Relaxed structures from a DFT study of these cases:
- N on O's site with added H near the interface of amorphous HfO2 on amorphous InGaZn4O7
- N on O's site near the interface of amorphous HfO2 on amorphous InGaZn4O7

They can include metastable forms and reference structures, such as a clean host or a free molecule. Learned potentials proposed many of the starting structures, and made any amorphous part.

A periodic cell (Ga11HHf40In11NO156Zn44), relaxed in r2SCAN:
264
Lattice="11 0 0 0 11 0 0 0 26.5684" pbc="T T T"
O 4.383 8.603 0.132
O 10.936 7.106 0.548
O 2.944 6.462 0.672
In 1.485 2.495 0.853
O 6.766 8.959 0.919
O 9.714 9.487 0.874
Zn 7.344 7.1 1.124
Zn 0.152 10.775 1.064
O 6.183 5.538 1.317
Zn 5.898 1.783 1.426
O 1.875 9.96 1.447
O 1.275 4.458 1.48
Zn 2.872 8.357 1.474
O 5.171 10.969 1.517
In 7.986 10.501 1.587
O 10.864 1.562 2.022
Zn 4.437 6.005 1.979
Zn 3.33 0.048 2.161
Zn 10.167 7.918 2.184
O 7.805 1.435 2.303
O 2.638 1.849 2.482
O 5.385 3.244 2.547
Zn 5.545 9.133 2.528
O 8.901 4.113 2.681
Zn 6.921 4.347 2.714
Ga 9.306 2.35 2.782
O 8.427 7.251 2.785
O 4.246 7.79 2.882
Zn 1.479 5.164 3.223
O 3.46 5.409 3.611
O 0.126 6.505 3.643
O 7.056 9.954 3.584
Zn 0.994 1.837 3.717
In 3.757 3.208 3.753
O 10.278 9.171 3.902
O 4.008 10.575 4.009
In 9.047 5.704 4.123
Zn 5.806 0.253 4.38
O 1.737 3.517 4.443
O 9.986 1.87 4.515
Zn 8.229 8.706 4.484
O 7.095 4.869 4.629
Ga 3.624 7.024 4.627
O 2.206 8.351 4.564
Zn 10.168 10.933 4.728
Ga 0.419 7.951 4.762
O 5.064 2.074 5.031
O 1.286 0.29 5.088
Ga 2.756 10.025 5.173
Zn 6.427 3.351 5.555
O 8.296 7.191 5.67
O 5.075 7.37 5.709
Zn 1.078 4.692 5.916
O 10.078 4.957 5.853
Zn 9.59 3.066 6.122
Zn 6.549 6.123 6.111
O 8.91 10.353 6.092
O 2.416 6.095 6.253
O 6.026 10.853 6.378
Ga 1.204 1.362 6.631
O 0.115 7.931 6.572
O 7.817 2.39 6.701
Zn 5.385 8.99 6.713
Zn 4.697 1.324 6.767
Ga 7.722 0.499 6.914
O 0.502 3.014 6.934
O 5.362 4.49 6.899
O 3.313 9.475 6.883
In 9.495 6.56 7.317
O 2.872 1.111 7.374
Zn 10.236 9.566 7.378
Zn 3.737 5.325 7.505
Zn 2.001 7.674 7.557
O 0.082 0.34 7.685
O 7.671 5.508 7.955
O 6.371 8.378 8.321
O 5.227 2.006 8.523
Ga 2.687 10.475 8.456
In 6.48 3.713 8.571
O 7.731 0.283 8.731
Zn 0.703 3.912 8.729
O 10.745 5.6 8.73
O 3.463 6.925 8.849
O 9.422 8.396 8.76
O 1.44 9.137 8.813
O 2.664 4.142 8.913
Zn 3.365 2.363 9.27
Ga 0.257 0.963 9.421
Zn 4.644 8.359 9.415
In 6.797 6.539 9.546
Zn 5.78 0.504 9.582
O 4.203 10.252 9.593
O 2.062 0.812 9.819
O 10.691 2.634 9.798
In 7.745 9.376 9.797
O 5.41 5.031 9.927
In 10.966 8.974 10.321
Zn 8.303 1.364 10.411
O 10.126 10.918 10.376
O 7.323 3.085 10.516
In 3.416 5.493 10.468
Ga 10.302 5.942 10.456
O 6.088 8.061 10.827
O 8.45 6.168 10.862
O 4.099 2.052 11.125
O 0.523 7.147 11.112
O 6.925 10.989 11.078
In 3.336 0 11.536
O 8.969 8.912 11.514
Zn 8.38 4.325 11.63
O 10.397 4.583 11.719
Zn 10.741 2.666 11.756
Zn 5.812 2.732 11.903
O 1.595 9.806 11.924
O 2.279 4.646 12.051
O 3.742 6.934 12.086
Zn 2.082 7.958 12.161
Zn 9.441 10.672 12.24
O 9.105 1.617 12.305
Zn 2.704 2.726 12.376
Zn 8.313 7.42 12.534
Ga 5.207 7.994 12.512
O 4.726 9.774 12.611
O 0.98 1.869 12.97
Zn 0.562 5.47 13.048
Zn 6.381 10.848 12.959
O 5.068 4.096 13.218
O 6.553 7.088 13.414
O 3.528 0.922 13.535
O 8.187 4.163 13.569
Zn 3.447 5.188 13.624
N 6.416 1.707 13.658
Zn 1.134 10.921 13.676
Ga 8.201 2.298 13.84
O 1.42 7.124 13.785
Zn 6.458 5.133 13.939
O 9.55 6.695 13.872
O 10.247 9.979 13.877
Zn 10.781 8.117 14.307
O 7.175 9.614 14.303
O 2.871 3.276 14.37
O 10.905 4.304 14.634
Zn 4.061 10.271 14.599
Hf 4.678 2.277 14.704
O 4.503 8.248 14.782
O 2.158 9.744 14.914
Hf 1.078 2.714 14.974
O 9.249 1.528 15.205
Hf 9.241 5.278 15.313
Hf 8.824 10.312 15.299
Hf 2.579 7.743 15.446
H 6.872 0.887 15.499
O 3.076 5.782 15.481
Hf 6.497 7.886 15.532
O 0.927 0.877 15.617
O 7.224 5.921 15.602
O 4.703 0.706 16.054
O 5.031 3.761 16.1
O 8.478 8.361 16.094
O 8.171 3.78 16.243
O 0.617 8.007 16.162
O 7.309 0.577 16.325
O 10.178 10.045 16.688
O 1.804 3.32 16.807
Hf 1.279 10.297 16.871
O 5.357 6.584 17.033
O 5.872 9.124 17.05
Hf 3.352 4.646 17.149
O 9.791 6.028 17.114
O 2.873 8.793 17.223
Hf 8.726 2.118 17.271
Hf 6.566 4.752 17.371
Hf 10.078 8.022 17.473
Hf 5.732 0.08 17.708
O 1.953 0.703 18.09
O 10.201 3.513 18.061
Hf 4.439 7.916 18.21
O 10.184 1.052 18.28
O 7.22 2.925 18.34
O 2.956 6.252 18.354
Hf 0.902 2.306 18.504
O 4.867 4.305 18.539
O 7.662 5.848 18.744
O 0.3 9.4 18.664
O 7.565 0.38 18.76
O 8.716 8.676 18.901
O 4.673 9.889 18.999
O 5.081 1.495 19.22
O 2.295 3.818 19.215
Hf 9.539 5.13 19.185
O 0.247 6.835 19.301
Hf 9.375 10.601 19.526
O 5.602 7.434 19.847
Hf 4.162 3.26 20.107
Hf 1.807 5.679 20.105
Hf 7.183 2.015 20.285
Hf 7.638 7.691 20.289
O 8.618 3.656 20.383
Hf 1.053 8.787 20.393
O 0.61 2.007 20.514
O 2.37 10.325 20.587
Hf 4.328 10.978 20.598
O 10.919 4.672 20.731
O 2.718 7.574 20.657
O 8.949 1.129 20.777
O 8.959 6.409 20.939
O 10.852 10.357 21.048
O 5.883 3.41 21.115
O 3.321 1.68 21.201
O 3.546 4.993 21.209
O 8.333 9.525 21.257
O 6.194 0.483 21.363
Hf 9.979 2.74 21.564
Hf 4.674 7.382 21.692
Hf 1.553 0.738 21.851
O 4.685 9.455 21.924
O 10.938 7.98 22.05
O 6.694 7.989 22.16
O 1.379 5.922 22.322
Hf 10.189 5.895 22.481
O 5.739 5.881 22.637
O 7.848 2.53 22.657
Hf 6.599 10.037 22.707
O 10.805 1.153 22.941
Hf 9.885 9.861 22.852
O 1.709 3.228 22.951
Hf 6.534 4.065 22.979
O 1.585 9.718 23.011
O 10.279 3.937 23.197
Hf 2.923 4.659 23.158
O 8.26 5.484 23.445
O 3.551 7.265 23.376
Hf 1.523 7.701 23.459
O 8.28 10.888 23.546
O 4.608 3.479 23.626
O 2.342 0.978 23.791
O 8.825 8.263 23.773
Hf 7.092 7.077 24.104
O 5.721 0.598 24.2
Hf 0.518 2.458 24.498
O 10.938 6.723 24.466
O 6.06 8.892 24.503
Hf 7.741 1.497 24.655
Hf 4.057 1.873 24.846
O 10.754 9.682 24.751
Zn 9.125 4.136 24.902
O 2.434 5.66 24.871
O 7.171 3.57 24.969
Hf 1.828 10.419 25.02
O 9.529 2.089 25.112
O 5.582 6.104 25.254
O 2.128 8.398 25.281
Hf 3.888 7.141 25.489
O 2.388 2.905 25.581
Hf 9.836 8.096 25.647
O 10.97 4.105 25.731
O 3.664 0.014 25.754
O 8.172 7.002 25.91
O 0.806 0.877 26.054
Hf 5.553 10.166 26.069
O 7.281 0.37 26.307
Zn 5.903 4.39 26.279
O 5.111 2.584 26.364
Hf 1.078 5.629 26.423

A periodic cell (Ga11HHf40In11NO156Zn44, charge +2), relaxed in r2SCAN:
264
Lattice="11 0 0 0 11 0 0 0 26.5684" pbc="T T T"
O 4.394 8.607 0.121
O 10.939 7.111 0.55
O 2.947 6.466 0.66
In 1.464 2.511 0.852
O 6.753 8.958 0.932
O 9.708 9.489 0.88
Zn 7.335 7.105 1.123
Zn 0.139 10.785 1.054
O 6.174 5.542 1.316
Zn 5.906 1.79 1.435
Zn 2.864 8.363 1.445
O 1.879 9.975 1.387
O 1.276 4.472 1.477
O 5.178 10.976 1.514
In 7.982 10.503 1.593
O 10.853 1.565 2.024
Zn 4.42 6.008 1.974
Zn 3.324 0.056 2.135
Zn 10.161 7.917 2.183
O 7.791 1.443 2.295
O 2.626 1.85 2.475
Zn 5.524 9.144 2.53
O 5.391 3.244 2.57
O 8.894 4.122 2.672
Zn 6.924 4.361 2.701
Ga 9.294 2.357 2.772
O 8.415 7.251 2.785
O 4.228 7.796 2.869
Zn 1.463 5.172 3.223
O 3.449 5.412 3.611
O 0.108 6.51 3.647
O 7.046 9.955 3.582
Zn 0.98 1.835 3.718
In 3.727 3.21 3.742
O 10.254 9.172 3.91
O 3.995 10.565 3.989
In 9.048 5.703 4.121
Zn 5.788 0.237 4.383
O 1.713 3.521 4.441
O 9.952 1.873 4.511
Zn 8.207 8.683 4.455
O 7.09 4.873 4.619
Ga 3.614 7.039 4.606
O 2.188 8.352 4.564
Zn 10.14 10.938 4.717
Ga 0.402 7.955 4.768
O 5.031 2.059 5.025
O 1.276 0.297 5.09
Ga 2.744 10.027 5.16
Zn 6.372 3.356 5.477
O 8.272 7.189 5.671
O 5.053 7.382 5.704
Zn 1.052 4.683 5.921
O 10.055 4.956 5.863
Zn 9.569 3.062 6.101
Zn 6.528 6.141 6.089
O 8.901 10.394 6.11
O 2.386 6.093 6.261
O 6.012 10.845 6.385
Ga 1.191 1.345 6.644
O 0.095 7.934 6.577
O 7.774 2.418 6.737
Zn 5.374 8.982 6.735
Zn 4.681 1.305 6.767
Ga 7.694 0.501 6.938
O 0.461 2.987 6.931
O 5.368 4.508 6.876
O 3.297 9.491 6.879
In 9.474 6.565 7.321
O 2.863 1.134 7.405
Zn 10.199 9.562 7.362
Zn 3.719 5.295 7.462
Zn 1.999 7.663 7.542
O 0.131 0.278 7.721
O 7.645 5.521 7.982
O 6.362 8.337 8.344
In 6.614 3.647 8.406
O 5.251 2.022 8.503
Ga 2.672 10.456 8.463
Zn 0.651 3.882 8.719
O 10.696 5.57 8.736
O 7.715 0.266 8.757
O 3.513 6.895 8.839
O 9.412 8.386 8.756
O 2.617 4.143 8.87
O 1.492 9.068 8.864
Zn 3.331 2.356 9.19
Zn 4.646 8.362 9.426
Ga 0.255 0.921 9.451
Zn 5.781 0.534 9.599
In 6.741 6.454 9.607
O 4.222 10.257 9.582
O 2.059 0.774 9.838
O 10.696 2.594 9.831
In 7.718 9.335 9.798
O 5.36 4.887 10.038
In 10.945 8.929 10.298
Zn 8.3 1.352 10.435
O 7.396 3.111 10.409
In 3.305 5.504 10.423
O 10.12 10.878 10.406
Ga 10.268 5.913 10.461
O 8.423 6.114 10.899
O 6.055 8.002 10.856
O 4.081 2.098 11.037
O 0.527 7.102 11.104
O 6.925 10.983 11.107
Zn 5.593 3.34 11.33
In 3.368 0.003 11.506
O 8.94 8.857 11.509
Zn 8.428 4.255 11.652
O 10.427 4.556 11.729
Zn 10.785 2.632 11.784
O 1.622 9.801 11.916
O 2.304 4.609 12.061
O 3.727 6.873 12.124
Zn 2.089 7.956 12.14
Zn 9.385 10.621 12.246
O 9.112 1.609 12.329
Zn 2.75 2.679 12.379
Zn 8.27 7.388 12.563
Ga 5.178 7.968 12.556
O 4.722 9.765 12.599
O 1.012 1.838 13.035
Zn 0.566 5.531 13.012
Zn 6.392 10.816 12.968
O 5.204 3.92 13.173
O 6.496 6.982 13.43
O 3.652 0.976 13.483
O 8.226 4.093 13.587
Zn 3.515 5.191 13.575
Zn 1.071 10.843 13.581
O 1.381 7.189 13.769
Ga 8.328 2.261 13.932
O 9.525 6.682 13.9
O 10.185 10.013 13.904
N 6.603 1.486 13.979
Zn 6.499 5.047 13.984
O 7.163 9.48 14.231
Zn 10.718 8.147 14.331
O 2.969 3.314 14.354
O 10.984 4.356 14.625
Zn 4.037 10.288 14.588
Hf 4.763 2.27 14.734
O 4.47 8.261 14.74
O 2.112 9.836 14.944
Hf 1.186 2.849 14.963
O 9.388 1.506 15.269
Hf 9.261 5.253 15.344
O 3.098 5.804 15.43
Hf 2.551 7.749 15.415
Hf 8.672 10.264 15.367
H 10.753 1.02 15.495
Hf 6.464 7.824 15.524
O 7.256 5.883 15.624
O 0.758 0.975 15.672
O 4.675 0.71 16.047
O 5.093 3.8 16.062
O 8.421 8.335 16.142
O 8.203 3.724 16.244
O 0.615 7.962 16.164
O 7.421 0.539 16.396
O 10.2 10.006 16.624
O 1.877 3.341 16.799
Hf 1.28 10.252 16.925
O 5.343 6.577 17.008
O 5.856 9.128 16.993
Hf 3.405 4.706 17.145
O 9.801 6.013 17.12
O 2.863 8.799 17.204
Hf 8.684 2.041 17.315
Hf 6.608 4.736 17.396
Hf 10.072 8.012 17.479
Hf 5.786 0.096 17.652
O 1.969 0.715 18.03
O 10.238 3.504 18.093
Hf 4.455 7.944 18.192
O 10.197 1.02 18.282
O 2.967 6.277 18.344
O 7.24 2.96 18.385
Hf 0.913 2.321 18.504
O 4.889 4.31 18.521
O 0.319 9.386 18.652
O 7.58 0.425 18.821
O 7.686 5.871 18.753
O 8.73 8.693 18.912
O 4.72 9.901 18.964
O 5.093 1.506 19.198
O 2.311 3.826 19.208
Hf 9.565 5.121 19.203
O 0.245 6.828 19.299
Hf 9.383 10.605 19.567
O 5.607 7.436 19.827
Hf 4.172 3.249 20.092
Hf 1.816 5.677 20.109
Hf 7.2 2.034 20.333
Hf 7.648 7.677 20.282
O 8.64 3.669 20.419
Hf 1.068 8.783 20.398
O 0.642 1.995 20.5
O 2.386 10.326 20.567
Hf 4.35 10.981 20.565
O 10.949 4.668 20.736
O 2.721 7.574 20.662
O 8.974 1.142 20.811
O 8.971 6.408 20.959
O 5.877 3.427 21.121
O 10.87 10.356 21.053
O 3.341 1.677 21.193
O 3.554 4.997 21.203
O 8.34 9.532 21.265
O 6.199 0.496 21.368
Hf 10.03 2.747 21.561
Hf 4.682 7.381 21.678
Hf 1.583 0.729 21.859
O 4.705 9.453 21.893
O 6.707 7.984 22.148
O 10.957 7.985 22.054
O 1.386 5.924 22.325
Hf 10.2 5.905 22.5
O 5.756 5.887 22.632
O 7.824 2.522 22.665
Hf 6.61 10.029 22.689
O 10.827 1.158 22.941
O 1.714 3.22 22.94
Hf 9.9 9.857 22.858
Hf 6.522 4.069 22.984
O 1.603 9.728 23.016
Hf 2.925 4.66 23.149
O 10.292 3.94 23.2
O 3.569 7.273 23.371
O 8.269 5.466 23.483
Hf 1.542 7.706 23.46
O 4.61 3.487 23.637
O 8.289 10.877 23.552
O 2.363 0.98 23.8
O 8.847 8.245 23.763
Hf 7.102 7.084 24.1
O 5.725 0.608 24.208
Hf 0.532 2.461 24.497
O 10.953 6.724 24.473
O 6.072 8.899 24.491
Hf 7.735 1.48 24.649
Hf 4.056 1.878 24.848
O 10.764 9.685 24.758
Zn 9.126 4.119 24.895
O 2.443 5.665 24.86
O 7.169 3.556 24.982
Hf 1.837 10.422 25.037
O 9.526 2.108 25.103
O 5.597 6.102 25.249
O 2.141 8.399 25.283
Hf 3.899 7.138 25.48
O 2.399 2.912 25.586
O 10.976 4.102 25.732
Hf 9.845 8.1 25.651
O 3.673 0.03 25.768
O 8.164 7.032 25.919
O 0.8 0.892 26.047
Hf 5.557 10.172 26.055
O 7.29 0.357 26.304
Zn 5.91 4.403 26.275
O 5.132 2.6 26.379
Hf 1.082 5.637 26.413

A periodic cell (Ga11HHf40In11NO156Zn44), relaxed in r2SCAN:
264
Lattice="11 0 0 0 11 0 0 0 26.5684" pbc="T T T"
O 4.379 8.597 0.14
O 10.938 7.099 0.545
O 2.943 6.457 0.673
In 1.483 2.485 0.854
O 6.768 8.954 0.915
O 9.717 9.482 0.864
Zn 7.345 7.095 1.12
Zn 0.161 10.763 1.063
O 6.184 5.535 1.321
Zn 5.904 1.774 1.423
O 1.278 4.449 1.48
Zn 2.868 8.348 1.476
O 1.866 9.945 1.495
O 5.168 10.961 1.525
In 7.99 10.495 1.583
O 10.868 1.552 2.023
Zn 4.436 6.002 1.977
Zn 3.33 0.038 2.17
Zn 10.175 7.914 2.178
O 7.809 1.425 2.312
O 2.64 1.842 2.482
Zn 5.547 9.124 2.522
O 5.398 3.232 2.554
O 8.908 4.106 2.673
Zn 6.929 4.343 2.708
Ga 9.31 2.343 2.78
O 8.435 7.245 2.779
O 4.249 7.783 2.885
Zn 1.484 5.156 3.222
O 3.464 5.401 3.611
O 0.132 6.498 3.641
O 7.059 9.943 3.579
Zn 0.999 1.829 3.719
In 3.761 3.2 3.748
O 10.282 9.163 3.898
O 4.011 10.569 4.018
In 9.057 5.696 4.114
Zn 5.811 0.243 4.373
O 1.742 3.508 4.444
O 9.99 1.866 4.514
Zn 8.232 8.692 4.467
O 7.107 4.863 4.624
Ga 3.63 7.018 4.624
O 2.21 8.341 4.569
Zn 10.172 10.927 4.718
Ga 0.423 7.944 4.759
O 5.068 2.062 5.027
O 1.287 0.282 5.092
Ga 2.757 10.017 5.175
Zn 6.426 3.344 5.534
O 8.304 7.186 5.661
O 5.078 7.36 5.711
O 10.085 4.949 5.847
Zn 1.084 4.681 5.916
Zn 9.592 3.06 6.116
Zn 6.558 6.117 6.103
O 8.918 10.356 6.087
O 2.419 6.086 6.256
O 6.033 10.842 6.374
Ga 1.206 1.35 6.637
O 0.119 7.928 6.57
O 7.816 2.391 6.704
Zn 5.393 8.981 6.709
Zn 4.699 1.309 6.76
Ga 7.726 0.496 6.909
O 0.499 3.001 6.936
O 5.372 4.482 6.886
O 3.314 9.466 6.886
In 9.502 6.552 7.307
O 2.876 1.106 7.378
Zn 10.231 9.561 7.367
Zn 3.75 5.315 7.495
Zn 2.008 7.661 7.557
O 0.1 0.318 7.7
O 7.679 5.506 7.945
O 6.377 8.362 8.318
O 5.241 1.993 8.513
In 6.509 3.694 8.538
Ga 2.691 10.459 8.459
O 7.746 0.271 8.724
Zn 0.713 3.901 8.727
O 10.745 5.585 8.723
O 3.478 6.91 8.848
O 9.424 8.385 8.752
O 1.459 9.11 8.833
O 2.672 4.134 8.899
Zn 3.372 2.351 9.244
Ga 0.268 0.945 9.435
Zn 4.652 8.351 9.406
In 6.798 6.515 9.545
Zn 5.801 0.493 9.567
O 4.219 10.245 9.585
O 2.075 0.794 9.821
O 10.736 2.623 9.824
In 7.746 9.358 9.791
O 5.419 4.998 9.912
In 10.95 8.954 10.308
Zn 8.315 1.349 10.412
Ga 10.293 5.924 10.445
O 10.133 10.902 10.385
O 7.362 3.084 10.473
In 3.432 5.471 10.457
O 6.094 8.043 10.823
O 8.448 6.147 10.867
O 4.097 2.066 11.102
O 0.519 7.129 11.11
O 6.94 10.964 11.069
In 3.363 0.014 11.523
O 8.971 8.887 11.51
Zn 8.398 4.297 11.635
O 10.412 4.58 11.724
Zn 10.773 2.662 11.782
Zn 5.823 2.771 11.839
O 1.612 9.818 11.909
O 2.286 4.652 12.053
O 3.746 6.93 12.078
Zn 2.103 7.97 12.112
Zn 9.41 10.654 12.249
O 9.131 1.62 12.289
Zn 2.743 2.733 12.381
Zn 8.298 7.406 12.537
Ga 5.211 8.001 12.502
O 4.716 9.776 12.598
O 1.003 1.875 13.037
Zn 0.58 5.556 12.993
Zn 6.367 10.859 12.958
O 5.106 4.144 13.149
O 6.529 7.07 13.419
O 3.553 0.946 13.539
N 6.42 1.743 13.528
O 8.236 4.143 13.583
Zn 3.513 5.236 13.585
Zn 1.102 10.884 13.583
Ga 8.195 2.264 13.822
O 1.396 7.221 13.754
Zn 6.495 5.104 13.947
O 9.539 6.713 13.888
O 10.204 10.041 13.905
Zn 10.73 8.181 14.315
O 7.118 9.57 14.271
O 2.978 3.318 14.353
O 0.001 4.394 14.626
Zn 4.049 10.297 14.621
Hf 4.777 2.26 14.695
O 4.455 8.281 14.772
Hf 1.192 2.878 14.956
O 2.091 9.867 14.973
O 9.259 1.505 15.179
Hf 9.252 5.272 15.312
O 3.066 5.819 15.447
Hf 2.541 7.764 15.418
Hf 8.661 10.298 15.368
H 10.699 1.048 15.454
Hf 6.457 7.849 15.52
O 7.243 5.907 15.607
O 0.677 1.036 15.698
O 4.744 0.714 16.036
O 5.095 3.789 16.064
O 8.413 8.347 16.128
O 8.2 3.76 16.249
O 0.601 7.961 16.156
O 7.479 0.48 16.516
O 10.196 10.014 16.625
O 1.884 3.346 16.802
Hf 1.252 10.256 16.922
O 5.329 6.563 17.009
O 5.849 9.111 17.019
Hf 3.413 4.704 17.135
O 9.783 6.027 17.107
O 2.844 8.792 17.219
Hf 8.673 2.063 17.267
Hf 6.595 4.728 17.377
Hf 10.049 8.023 17.461
Hf 5.808 0.085 17.672
O 1.942 0.722 18.017
O 10.247 3.523 18.066
Hf 4.444 7.939 18.194
O 10.141 1.036 18.294
O 7.218 2.9 18.359
O 2.965 6.261 18.361
Hf 0.895 2.328 18.498
O 4.886 4.301 18.527
O 0.31 9.373 18.645
O 7.672 5.845 18.747
O 8.721 8.675 18.92
O 7.498 0.346 18.973
O 4.706 9.888 18.978
O 5.065 1.497 19.211
O 2.296 3.811 19.223
Hf 9.557 5.123 19.189
O 0.238 6.815 19.306
Hf 9.335 10.611 19.573
O 5.594 7.421 19.833
Hf 4.168 3.239 20.092
Hf 1.808 5.668 20.111
Hf 7.191 2.002 20.349
Hf 7.632 7.676 20.293
O 8.639 3.642 20.388
Hf 1.046 8.775 20.394
O 0.621 1.988 20.494
O 2.365 10.323 20.549
Hf 4.334 10.973 20.57
O 10.931 4.662 20.74
O 2.702 7.568 20.672
O 8.97 1.125 20.853
O 8.957 6.4 20.947
O 5.871 3.421 21.121
O 10.852 10.343 21.052
O 3.317 1.671 21.194
O 3.545 4.995 21.209
O 8.321 9.517 21.281
O 6.15 0.507 21.423
Hf 10.015 2.744 21.563
Hf 4.664 7.365 21.682
Hf 1.565 0.721 21.847
O 4.68 9.438 21.899
O 10.934 7.976 22.056
O 6.684 7.977 22.159
O 1.373 5.916 22.329
Hf 10.183 5.893 22.493
O 5.729 5.876 22.644
O 7.813 2.522 22.664
Hf 6.571 10.027 22.718
Hf 9.861 9.857 22.848
O 10.82 1.148 22.942
O 1.696 3.223 22.944
Hf 6.515 4.062 22.992
O 1.623 9.711 22.994
O 10.271 3.933 23.204
Hf 2.917 4.652 23.154
O 3.551 7.261 23.376
O 8.252 5.476 23.453
Hf 1.525 7.699 23.455
O 4.597 3.47 23.636
O 8.262 10.875 23.56
O 2.353 0.975 23.786
O 8.819 8.252 23.774
Hf 7.085 7.069 24.104
O 5.707 0.582 24.228
Hf 0.513 2.452 24.499
O 10.938 6.714 24.468
O 6.043 8.882 24.507
Hf 7.733 1.494 24.657
O 10.764 9.664 24.729
Hf 4.051 1.865 24.856
Zn 9.117 4.13 24.909
O 2.436 5.653 24.872
O 7.166 3.564 24.983
Hf 1.828 10.414 25.003
O 9.524 2.078 25.107
O 5.58 6.096 25.259
O 2.128 8.395 25.28
Hf 3.886 7.138 25.487
O 2.377 2.9 25.581
Hf 9.837 8.088 25.643
O 10.961 4.097 25.736
O 3.649 0.009 25.772
O 8.173 6.996 25.91
O 0.805 0.863 26.051
Hf 5.545 10.164 26.075
O 7.27 0.377 26.319
Zn 5.897 4.385 26.287
O 5.097 2.584 26.376
Hf 1.077 5.619 26.421
